Relaxed surfaces of TlLu7Ge4O20 (Pc)

Miller indices refer to the conventional cell with roughly a = 14.5 Å, b = 6.8 Å, c = 10.5 Å, beta = 121.2°. A slab's termination, or an adsorbate's site, needn't be the most stable one. Unless it was free, the lattice is the bulk crystal's, which may come from another functional.

A (10-1) slab (16 Ge, 28 Lu, 80 O and 4 Tl atoms), relaxed in r2SCAN with the first 76 atoms held:
128
Lattice="6.7909 0 0 0 12.7721 0 0 0 35.4572" pbc="T T F"
Lu 1.744 4.767 12.001
Tl 1.663 11.131 11.994
O 0.126 6.287 12.084
O 3.209 12.71 12.085
O 2.323 2.665 12.474
O 1.078 8.97 12.526
O 5.68 1.296 12.724
O 4.497 7.644 12.779
O 6.644 3.995 13.126
Lu 5.041 5.524 13.242
O 3.604 10.389 13.245
Lu 5.126 11.97 13.231
O 0.536 11.382 13.813
Ge 6.156 2.502 13.892
O 2.786 5.007 13.859
Ge 4.072 8.864 13.949
Lu 2.624 2.859 14.681
Lu 0.846 9.214 14.708
O 4.803 2.98 14.91
O 0.618 1.954 14.965
O 2.84 8.304 15.035
O 5.448 9.297 14.972
O 2.857 0.697 15.3
O 0.598 7.084 15.342
O 4.79 6.051 15.439
O 5.461 12.536 15.398
Lu 0.844 12.578 15.622
Lu 2.609 6.172 15.67
Ge 4.098 0.182 16.409
Ge 6.156 6.533 16.436
O 0.791 10.48 16.419
O 2.796 4.031 16.493
Lu 5.047 3.519 17.105
Tl 5.127 9.883 17.098
O 6.665 5.039 17.187
O 3.582 11.462 17.189
O 4.468 1.418 17.578
O 5.713 7.722 17.63
O 1.111 0.049 17.828
O 2.294 6.396 17.882
O 0.147 2.748 18.23
Lu 1.75 4.276 18.346
O 3.187 9.141 18.348
Lu 1.665 10.722 18.335
O 6.255 10.134 18.917
Ge 0.635 1.254 18.996
O 4.005 3.76 18.963
Ge 2.719 7.616 19.053
Lu 4.167 1.611 19.785
Lu 5.945 7.966 19.812
O 1.988 1.732 20.014
O 6.173 0.706 20.069
O 3.951 7.056 20.138
O 1.343 8.049 20.075
O 6.193 5.836 20.446
O 3.934 12.221 20.404
O 2.001 4.803 20.543
O 1.33 11.288 20.502
Lu 5.947 11.33 20.726
Lu 4.182 4.924 20.774
Ge 0.635 5.285 21.54
O 6 9.232 21.522
Ge 2.693 11.706 21.513
O 3.995 2.784 21.597
Lu 1.744 2.271 22.209
Tl 1.663 8.635 22.201
O 0.126 3.791 22.291
O 3.209 10.215 22.293
O 2.323 0.17 22.682
O 1.078 6.474 22.733
O 5.68 11.573 22.931
O 4.497 5.149 22.986
O 6.644 1.5 23.334
Lu 5.041 3.028 23.45
Lu 5.126 9.474 23.439
O 3.604 7.893 23.452
O 1.502 2.293 7.736
O 0.606 5.133 7.796
O 1.807 8.678 7.813
O 2.78 11.505 7.849
Lu 1.432 0.29 8.319
Lu 1.933 6.654 8.356
Ge 0.821 3.62 8.62
Ge 2.53 9.999 8.665
O 6.258 12.483 8.704
O 3.917 6.115 8.767
O 6.143 3.113 9.478
O 3.974 9.462 9.534
Lu 4.18 4.138 9.608
Lu 5.927 10.531 9.589
O 1.993 4.114 9.897
O 1.337 10.501 9.935
O 3.916 1.936 10.196
O 6.213 8.336 10.231
O 1.288 0.913 10.397
Lu 5.885 1.016 10.44
O 2.043 7.202 10.465
Lu 4.244 7.405 10.499
Ge 2.685 1.43 11.318
Ge 0.634 7.785 11.349
O 5.884 11.676 11.29
O 4.072 5.231 11.378
Ge 6.147 0.008 24.082
O 2.706 2.568 24.081
Ge 4.092 6.369 24.149
O 0.628 8.95 24.051
Lu 2.564 0.401 24.952
O 4.761 0.607 24.998
Lu 0.873 6.765 24.988
O 5.513 6.867 25.032
O 2.843 5.823 25.232
O 0.596 12.258 25.186
O 5.471 10.186 25.507
O 4.784 3.68 25.578
Lu 2.589 3.669 25.841
Lu 0.848 10.074 25.802
O 2.829 11.08 25.924
O 0.625 4.711 25.978
O 2.86 1.692 26.688
O 0.635 8.137 26.686
Ge 5.955 4.214 26.831
Ge 4.317 10.62 26.778
Lu 4.848 1.195 27.104
Tl 5.382 7.531 27.263
O 6.158 2.731 27.703
O 4.077 9.113 27.668
O 4.932 11.958 27.682
O 5.263 5.503 27.804

A (010) slab (16 Ge, 28 Lu, 80 O and 4 Tl atoms), relaxed in r2SCAN:
128
Lattice="10.5083 0 0 3.0334 12.4067 0 0 0 30.0574" pbc="T T F"
O 5.048 7.958 8.336
O 3.137 4.384 8.363
O 6.182 4.949 8.572
O 2.016 7.44 8.611
Ge 4.74 4.02 8.873
Ge 3.47 8.372 8.895
O 9.371 11.913 8.947
O 2.834 10.067 9.046
Lu 11.204 10.683 9.011
O 5.311 2.289 9.067
O 9.038 0.104 9.292
Tl 4.267 0.258 9.548
O 2.265 1.228 9.546
Lu 7.248 1.34 9.586
O 5.652 11.008 9.666
Lu 5.928 6.633 9.946
Lu 2.347 5.77 9.984
Lu 3.612 11.931 10.044
O 1.086 3.814 10.492
O 4.441 4.85 10.474
O 3.823 7.627 10.517
O 7.241 8.604 10.474
O 10.673 9.708 10.83
Ge 1.842 2.294 10.897
O 8.32 2.791 10.897
Lu 9.6 4.586 10.939
O 8.026 6.054 10.949
Lu 9.255 7.844 10.924
Ge 6.455 10.093 10.938
O 10.842 6.394 11.001
O 7.63 11.332 11.449
O 0.716 1.102 11.597
O 6.481 0.999 11.655
O 12.919 11.266 11.838
O 3.118 2.559 12.079
O 5.287 9.834 12.227
Ge 11.7 10.072 12.245
Ge 7.362 2.384 12.327
O 2.766 5.967 12.435
O 5.585 6.428 12.356
Lu 4.296 4.497 12.518
Lu 4.066 7.908 12.567
O 12.454 8.638 12.85
O 6.413 3.728 12.855
O 9.386 4.674 13.027
O 9.445 7.757 12.986
Lu 8.807 11.889 13.227
Lu 7.315 5.729 13.282
Lu 11.521 6.707 13.3
Tl 10.065 0.482 13.467
O 10.741 10.801 13.519
O 8.23 1.677 13.673
O 7.835 9.984 13.947
Lu 2.621 1.773 14.13
O 11.104 2.531 14.065
O 4.015 0.145 14.238
Lu 5.752 10.667 14.267
Ge 10.2 3.949 14.427
Ge 8.636 8.507 14.366
O 3.683 3.648 14.477
O 4.654 8.771 14.546
O 4.324 12.274 14.563
O 7.594 7.214 14.889
O 11.18 5.289 14.97
O 5.925 5.289 15.087
O 2.34 7.214 15.168
O 9.908 8.771 15.511
O 9.578 12.274 15.495
O 8.938 3.648 15.581
Ge 4.946 3.949 15.63
Ge 3.382 8.507 15.691
O 9.269 0.145 15.819
Lu 11.006 10.667 15.79
Lu 7.875 1.773 15.927
O 5.85 2.531 15.993
O 2.581 9.984 16.11
O 2.976 1.677 16.384
O 5.486 10.801 16.538
Tl 4.811 0.482 16.591
Lu 2.061 5.729 16.775
Lu 6.267 6.707 16.757
Lu 3.553 11.889 16.83
O 4.132 4.674 17.03
O 4.19 7.757 17.072
O 1.159 3.728 17.202
O 7.2 8.638 17.208
Lu 9.55 4.497 17.54
Lu 9.32 7.908 17.491
O 8.02 5.967 17.622
Ge 2.108 2.384 17.731
O 10.839 6.428 17.701
O 10.542 9.834 17.83
Ge 6.445 10.072 17.812
O 8.372 2.559 17.979
O 7.665 11.266 18.22
O 1.227 0.999 18.402
O 5.97 1.102 18.461
O 12.884 11.332 18.609
Lu 4.346 4.586 19.119
O 2.771 6.054 19.108
O 5.588 6.394 19.056
Lu 4.001 7.844 19.134
Ge 11.709 10.093 19.12
Ge 7.096 2.294 19.161
O 3.066 2.791 19.16
O 5.419 9.708 19.227
O 9.077 7.627 19.541
O 6.34 3.814 19.565
O 9.695 4.85 19.583
O 12.495 8.604 19.583
Lu 8.866 11.931 20.013
Lu 7.602 5.77 20.074
Lu 11.183 6.633 20.112
O 10.906 11.008 20.391
Tl 9.521 0.258 20.509
O 7.519 1.228 20.512
Lu 1.994 1.34 20.471
O 3.784 0.104 20.766
O 10.565 2.289 20.99
O 8.088 10.067 21.011
Lu 5.95 10.683 21.047
O 4.117 11.913 21.111
Ge 9.994 4.02 21.184
Ge 8.724 8.372 21.162
O 7.27 7.44 21.446
O 11.436 4.949 21.485
O 8.391 4.384 21.695
O 10.302 7.958 21.721

A (110) slab (16 Ge, 28 Lu, 80 O and 4 Tl atoms), relaxed in r2SCAN with the first 45 atoms held:
128
Lattice="10.5083 0 0 3.0334 14.1436 0 0 0 26.5503" pbc="T T F"
O 12.232 10.6 11.071
Lu 7.291 2.561 11.516
Lu 3.528 9.575 11.507
O 3.706 0.242 11.559
O 10.436 7.294 11.616
Ge 6.381 7.581 11.587
Ge 10.153 0.501 11.659
Lu 4.067 4.952 11.829
Lu 10.872 12.009 11.905
Lu 1.01 3.462 12.016
Tl 7.78 10.549 12.038
O 9.515 4.496 12.304
O 5.854 11.645 12.272
O 1.969 5.432 12.435
O 8.81 12.56 12.471
O 5.182 6.777 12.562
O 7.493 8.442 12.646
O 11.993 13.811 12.609
O 0.73 1.373 12.717
Ge 11.635 6.906 12.819
Ge 7.933 14.034 12.774
O 5.984 1.252 12.938
O 2.239 8.263 12.973
O 7.541 3.118 13.649
O 3.917 10.189 13.577
Ge 8.64 4.466 13.83
Ge 4.963 11.566 13.797
O 2.287 2.977 13.906
O 9.171 9.988 13.944
O 4.558 4.701 13.978
O 11.405 11.759 14.041
O 7.791 5.965 14.107
O 4.116 13.053 14.128
O 10.753 6.819 14.325
O 7.079 13.997 14.31
Lu 8.782 7.914 14.542
Lu 2.036 0.881 14.586
Lu 5.707 6.503 14.706
Lu 12.528 13.554 14.761
Ge 3.385 3.856 14.943
Ge 10.217 10.916 14.985
O 6.151 11.226 15.016
Lu 6.265 1.787 15.075
O 9.812 4.107 15.061
Tl 2.526 8.885 15.076
O 7.121 6.118 7.786
O 3.465 13.182 7.781
O 8.274 1.108 8.114
O 4.392 8.222 8.079
O 0.862 2.063 8.229
O 2.363 5.96 8.223
O 7.605 9.099 8.238
O 9.212 13.064 8.217
O 4.323 3.35 8.482
O 11.048 10.385 8.465
Ge 1.149 0.377 8.6
Ge 7.914 7.412 8.56
Lu 8.949 11.063 8.708
Lu 2.237 3.95 8.763
Lu 5.589 9.767 8.843
Lu 9.377 2.678 8.921
Tl 12.712 11.728 8.945
Ge 7.24 0.041 8.998
O 2.861 0.323 8.981
Ge 3.423 7.104 8.97
O 9.605 7.345 9.02
Lu 5.954 4.694 9.052
O 6.986 11.376 9.585
O 7.939 4.001 9.775
O 4.166 11.075 9.826
O 10.822 4.213 9.871
Lu 4.285 1.843 10.024
O 4.483 6.021 9.952
O 11.282 13.119 10.037
O 6.337 1.107 10.108
Lu 11.021 8.897 10.083
O 2.533 8.098 10.154
O 7.329 6.745 10.354
Lu 5.676 12.77 10.423
O 3.673 13.938 10.373
Lu 9.395 5.65 10.479
O 9.502 10.453 10.735
O 2.774 3.327 10.788
O 5.54 8.89 10.769
O 9.327 1.846 10.868
O 5.524 3.632 11.007
O 8.043 0.728 15.583
O 6.956 8.149 15.63
O 4.229 2.523 15.738
O 4.228 7.74 15.65
O 0.282 1.018 15.815
O 11.055 9.576 15.797
Lu 7.217 12.844 16.122
O 2.48 4.654 16.247
Lu 10.889 5.748 16.195
O 9.292 11.743 16.243
O 7.23 3.222 16.463
O 3.604 10.368 16.496
Lu 9.283 2.497 16.574
O 5.396 5.424 16.635
Lu 5.645 9.623 16.584
O 12.152 12.488 16.647
O 2.738 0.122 16.725
O 9.429 7.231 16.726
O 5.627 0.36 16.808
O 1.787 7.271 17.042
Lu 10.647 13.803 17.535
O 10.717 4.058 17.628
Ge 6.358 4.256 17.61
Lu 3.824 6.643 17.57
O 7 11.17 17.596
Ge 2.679 11.386 17.63
Lu 4.173 1.657 17.672
Lu 0.813 0.375 17.836
Tl 7.493 7.282 17.778
Lu 10.975 8.765 17.769
O 9.241 0.998 18.119
Ge 1.901 3.954 18.058
O 5.501 8.048 18.135
Ge 8.693 11.106 18.061
O 2.163 2.249 18.352
O 9.029 9.445 18.385
O 3.738 12.512 18.404
O 5.316 3.196 18.483
O 7.519 5.245 18.46
O 12.177 10.289 18.502
O 9.456 12.434 18.809
O 2.778 5.174 18.851

A (101) slab (16 Ge, 28 Lu, 80 O and 4 Tl atoms), relaxed in r2SCAN with the first 60 atoms held:
128
Lattice="6.7909 0 0 0 21.8477 0 0 0 27.6461" pbc="T T F"
O 6.193 9.619 11.49
O 3.934 20.503 11.476
O 2.323 1.04 11.614
O 1.078 11.983 11.709
O 0.791 16.159 11.684
O 2.796 5.282 11.769
Lu 1.665 18.035 12.141
Lu 2.624 3.171 12.22
O 4.803 3.429 12.188
Lu 1.75 7.101 12.2
Ge 6.156 2.307 12.272
Ge 4.072 13.276 12.315
Lu 0.846 14.11 12.258
O 5.448 14.385 12.274
Ge 0.635 10.445 12.395
O 1.33 20.262 12.383
Lu 5.947 20.487 12.424
Ge 2.693 21.355 12.352
Lu 5.047 5.671 12.465
O 2.001 9.341 12.49
Lu 4.182 9.6 12.46
Tl 5.127 16.58 12.484
O 4.005 7.493 12.903
O 6.255 18.37 12.897
O 5.68 0.786 12.982
O 4.497 11.747 13.038
O 0.618 3.115 13.166
O 2.84 14.09 13.225
O 0.147 6.448 13.587
O 3.187 17.485 13.622
O 3.209 21.553 14.024
O 0.126 10.614 14.059
O 2.857 2.98 14.46
O 0.598 13.943 14.474
O 4.468 5.365 14.598
O 5.713 16.308 14.693
O 6 20.483 14.667
O 3.995 9.607 14.753
Lu 5.126 0.513 15.124
Lu 4.167 7.496 15.203
O 1.988 7.754 15.171
Lu 5.041 11.425 15.184
Lu 5.945 18.434 15.242
Ge 4.098 3.832 15.336
Ge 0.635 6.632 15.256
Ge 2.719 17.6 15.298
O 1.343 18.71 15.258
O 5.461 2.739 15.367
Lu 0.844 2.964 15.407
Lu 1.744 9.996 15.449
Lu 2.609 13.925 15.443
Ge 6.156 14.769 15.378
O 4.79 13.666 15.474
Tl 1.663 20.905 15.468
O 0.536 0.847 15.881
O 2.786 11.818 15.886
O 1.111 5.111 15.966
O 2.294 16.072 16.021
O 6.173 7.44 16.15
O 3.951 18.415 16.208
O 6.271 20.142 7.929
O 3.816 9.098 7.954
O 0.818 5.073 8.61
O 2.623 15.96 8.642
O 6.112 7.642 8.807
O 5.854 11.863 8.807
O 4.072 18.57 8.812
O 4.006 1.018 8.941
O 1.211 10.008 9.05
O 5.394 15.93 9.11
O 2.087 20.96 9.106
O 4.811 5.008 9.178
Lu 5.592 9.646 9.169
Ge 0.605 19.994 9.222
Lu 4.456 20.611 9.17
Ge 6.333 6.033 9.31
Ge 2.713 9.042 9.259
Ge 3.901 16.955 9.293
Lu 5.148 13.746 9.367
Lu 4.869 2.821 9.53
Tl 1.196 12.068 9.479
Lu 0.744 16.279 9.534
Lu 1.941 1.197 9.557
Lu 2.659 5.371 9.567
O 0.482 14.048 9.928
O 2.806 3.194 9.996
O 2.326 7.482 10.038
O 0.976 18.398 9.968
O 3.754 9.912 10.404
O 6.346 20.887 10.37
O 6.646 2.171 10.56
O 3.58 13.201 10.629
O 6.666 6.055 11.069
O 3.549 16.986 11.064
O 3.53 0.261 16.578
O 6.681 11.045 16.57
O 3.568 3.981 17.043
O 6.658 14.89 17.088
O 3.733 7.004 17.243
O 6.377 18.01 17.273
O 0.787 2.973 17.636
O 2.426 9.578 17.596
O 2.792 13.897 17.666
O 0.916 20.522 17.73
Lu 1.644 4.969 17.981
Lu 0.742 0.802 18.102
Lu 2.672 11.7 18.083
Lu 4.861 14.269 18.108
Lu 1.937 15.907 18.086
Ge 3.853 0.166 18.33
Tl 5.379 3.387 18.271
Ge 6.331 11.044 18.326
Lu 5.704 7.398 18.422
Ge 2.744 7.994 18.379
Ge 0.597 18.915 18.448
O 5.361 1.243 18.511
O 1.257 7.039 18.505
O 4.824 12.086 18.465
Lu 4.463 18.321 18.474
O 2.106 17.99 18.571
O 6.282 5.191 18.712
O 4.003 16.074 18.686
O 4.265 20.414 18.718
O 6.06 9.427 18.767
O 2.547 0.974 19.126
O 0.836 11.948 19.059
O 3.886 7.86 19.655
O 6.268 18.696 19.737
